Relaxed structures: I4/mcm Ni2B(101) on P4/mmm MnPt(001)

3 cells of Ni2B(101) on 3 of MnPt(001), with [1-1-1] along [110]; the film is strained by +4.1% and −3.6% in the plane and +0.1% along its normal. The learned potential PET-MAD placed the film on the substrate, for up to three pairs of terminations. DFT then relaxed up to 6 Å on each side of the interface, with the rest of the substrate held and the rest of the film rigid, and the same atoms of each slab alone.

The interface (21 B, 24 Mn, 42 Ni and 24 Pt atoms), relaxed in r2SCAN+rVV10:
111
Lattice="3.9959 0 0 0 11.9878 0 0 0 38.4" pbc="T T F"
Pt 1.998 0 6.97
Pt 0 1.998 6.97
Pt 1.998 3.996 6.97
Pt 0 5.994 6.97
Pt 1.998 7.992 6.97
Pt 0 9.99 6.97
Mn 0 0 8.794
Mn 1.998 1.998 8.794
Mn 0 3.996 8.794
Mn 1.998 5.994 8.794
Mn 0 7.992 8.794
Mn 1.998 9.99 8.794
Pt 1.998 0 10.619
Pt 0 1.998 10.619
Pt 1.998 3.996 10.619
Pt 0 5.994 10.619
Pt 1.998 7.992 10.619
Pt 0 9.99 10.619
Mn 0 0 12.443
Mn 1.998 1.998 12.443
Mn 0 3.996 12.443
Mn 1.998 5.994 12.443
Mn 0 7.992 12.443
Mn 1.998 9.99 12.443
Pt 1.998 0 14.267
Pt 0 1.998 14.267
Pt 1.998 3.996 14.267
Pt 0 5.994 14.267
Pt 1.998 7.992 14.267
Pt 0 9.99 14.267
Mn 1.961 1.989 16.046
Mn 0.003 4.017 16.064
Mn 2.036 6.023 16.093
Mn 0.026 8.01 16.129
Mn 2.009 9.968 16.113
Mn 3.972 11.955 16.077
Pt 3.922 1.987 17.839
Pt 1.946 0.006 17.9
Pt 1.998 3.982 17.869
Pt 0.084 6.006 17.932
Pt 2.056 7.994 18.007
Pt 0.021 10.002 17.987
Mn 1.78 2.013 19.627
Mn 0.02 3.911 19.691
Mn 2.209 5.863 19.687
Mn 2.054 10.064 19.717
Mn 3.791 0.167 19.827
Mn 0.119 8.061 19.954
Ni 0.21 10.324 21.434
Ni 3.096 2.338 21.509
Ni 1.349 6.56 21.668
Ni 1.207 0.74 21.825
B 1.016 2.84 21.763
B 3.338 6.904 21.793
Ni 2.345 8.764 21.822
B 2.202 10.863 21.821
Ni 3.668 4.869 21.888
Ni 3.188 0.183 23.026
Ni 1.754 4.198 23.028
Ni 0.336 8.24 23.09
B 2.014 2.039 23.261
B 3.24 10.041 23.262
B 0.613 5.984 23.418
Ni 0.004 2.521 23.643
Ni 1.244 10.55 23.597
Ni 2.601 6.524 23.676
Ni 1.156 0.665 24.636
Ni 2.405 8.695 24.642
Ni 3.761 4.64 24.652
B 3.115 1.162 24.927
B 0.394 9.175 24.943
B 1.732 5.153 24.951
Ni 1.96 3.025 25.148
Ni 0.603 7.043 25.179
Ni 3.277 11.039 25.154
Ni 3.982 2.473 26.274
Ni 2.65 6.469 26.274
Ni 1.317 10.465 26.274
B 0.185 0.344 26.494
B 2.849 4.34 26.494
B 1.517 8.335 26.494
Ni 2.162 0.829 26.796
Ni 0.83 4.825 26.796
Ni 3.494 8.821 26.796
Ni 2.009 2.962 27.843
Ni 0.676 6.958 27.843
Ni 3.34 10.954 27.843
B 3.985 3.43 28.142
B 2.653 7.426 28.142
B 1.321 11.422 28.142
Ni 0.194 1.304 28.341
Ni 2.858 5.3 28.341
Ni 1.526 9.296 28.341
Ni 2.234 0.754 29.432
Ni 0.902 4.75 29.432
Ni 3.566 8.746 29.432
B 1.099 2.584 29.721
B 3.764 6.58 29.721
B 2.432 10.576 29.721
Ni 3.076 3.108 30.013
Ni 1.744 7.104 30.013
Ni 0.413 11.1 30.013
Ni 0.259 1.267 31.048
Ni 2.923 5.263 31.048
Ni 1.591 9.259 31.048
B 2.206 1.726 31.243
B 0.874 5.722 31.243
B 3.538 9.718 31.243
Ni 1.115 3.569 31.463
Ni 3.779 7.565 31.463
Ni 2.447 11.561 31.463

The strained slab of I4/mcm Ni2B(101) alone (21 B and 42 Ni atoms), relaxed in r2SCAN+rVV10:
63
Lattice="3.9959 0 0 0 11.9878 0 0 0 23.04" pbc="T T F"
Ni 2.88 2.377 6.563
Ni 1.548 6.373 6.563
Ni 0.216 10.369 6.563
B 0.851 2.839 6.834
B 3.515 6.835 6.834
B 2.183 10.831 6.834
Ni 1.062 0.788 6.941
Ni 3.726 4.784 6.941
Ni 2.394 8.78 6.941
Ni 3.09 0.165 8.046
Ni 1.758 4.161 8.046
Ni 0.426 8.157 8.046
B 1.95 2.015 8.288
B 0.618 6.011 8.288
B 3.282 10.007 8.288
Ni 3.932 2.507 8.654
Ni 2.6 6.503 8.654
Ni 1.268 10.498 8.654
Ni 1.117 0.645 9.649
Ni 3.78 4.641 9.649
Ni 2.449 8.637 9.649
B 3.084 1.124 9.954
B 1.753 5.12 9.954
B 0.421 9.115 9.954
Ni 1.952 3.003 10.16
Ni 0.62 6.999 10.16
Ni 3.284 10.995 10.159
Ni 3.991 2.428 11.28
Ni 2.659 6.424 11.28
Ni 1.327 10.42 11.28
B 0.195 0.299 11.5
B 2.859 4.295 11.5
B 1.527 8.29 11.5
Ni 2.172 0.784 11.802
Ni 0.84 4.78 11.802
Ni 3.504 8.776 11.802
Ni 2.018 2.917 12.849
Ni 0.686 6.913 12.849
Ni 3.35 10.909 12.849
B 3.995 3.385 13.148
B 2.663 7.381 13.148
B 1.331 11.377 13.148
Ni 0.204 1.259 13.347
Ni 2.868 5.255 13.347
Ni 1.536 9.251 13.347
Ni 2.244 0.709 14.438
Ni 0.912 4.705 14.438
Ni 3.576 8.701 14.438
B 1.109 2.539 14.727
B 3.773 6.535 14.727
B 2.441 10.531 14.727
Ni 3.086 3.063 15.018
Ni 1.754 7.059 15.018
Ni 0.422 11.055 15.018
Ni 0.269 1.222 16.054
Ni 2.933 5.218 16.054
Ni 1.601 9.214 16.054
B 2.216 1.681 16.248
B 0.884 5.677 16.248
B 3.548 9.673 16.248
Ni 1.125 3.524 16.469
Ni 3.789 7.52 16.469
Ni 2.457 11.516 16.469
